Relaxed structures from a DFT study of 4H-SiC (P63mc) with Ge on 6.25% of the Si sites (3.0×10²¹ cm⁻³); periodic array of neutral dopants, site beside 4 C (hexagonal), at the undoped r2SCAN lattice

They can include metastable forms, forms that only their symmetry keeps from distorting, and reference structures, such as a clean host or a free molecule. Many lattices were held, and may come from another functional.

A doped cell (GeSi15C16), relaxed in r2SCAN on the undoped crystal's lattice:
{"group": "P3m1", "cell": {"a": 6.156, "c": 10.077}, "sites": [["C", "1a", 0, 0, 0.1877], ["C", "1a", 0, 0, 0.6872], ["C", "1b", "1/3", "2/3", 0.9365], ["C", "1c", "2/3", "1/3", 0.445], ["C", "3d", 0.0006, 0.5003, 0.6881], ["C", "3d", 0.0099, 0.505, 0.1849], ["C", "3d", 0.1668, 0.3335, 0.438], ["C", "3d", 0.3332, 0.1666, 0.9381], ["Ge", "1c", "2/3", "1/3", 0.2501], ["Si", "1a", 0, 0, 0.0002], ["Si", "1a", 0, 0, 0.4998], ["Si", "1b", "1/3", "2/3", 0.7502], ["Si", "3d", 0.0012, 0.5006, 0.5014], ["Si", "3d", 0.0015, 0.5008, 0.9988], ["Si", "3d", 0.1671, 0.3342, 0.2497], ["Si", "3d", 0.3332, 0.1666, 0.7502]]}

A doped cell (GeSi15C16), relaxed in r2SCAN on the undoped crystal's lattice:
{"group": "P3m1", "cell": {"a": 6.156, "c": 10.077}, "sites": [["C", "1a", 0, 0, 0.1948], ["C", "1a", 0, 0, 0.688], ["C", "1b", "1/3", "2/3", 0.9379], ["C", "1c", "2/3", "1/3", 0.4379], ["C", "3d", 0.0001, 0.5001, 0.1873], ["C", "3d", 0.0003, 0.5001, 0.6867], ["C", "3d", 0.167, 0.334, 0.4388], ["C", "3d", 0.3429, 0.1714, 0.9358], ["Ge", "1a", 0, 0, 0.0008], ["Si", "1a", 0, 0, 0.5002], ["Si", "1b", "1/3", "2/3", 0.7496], ["Si", "1c", "2/3", "1/3", 0.25], ["Si", "3d", 0.0001, 0.5001, 0.5001], ["Si", "3d", 0.1673, 0.3345, 0.2515], ["Si", "3d", 0.3347, 0.1674, 0.749], ["Si", "3d", 0.5002, 0.0004, 0.9996]]}
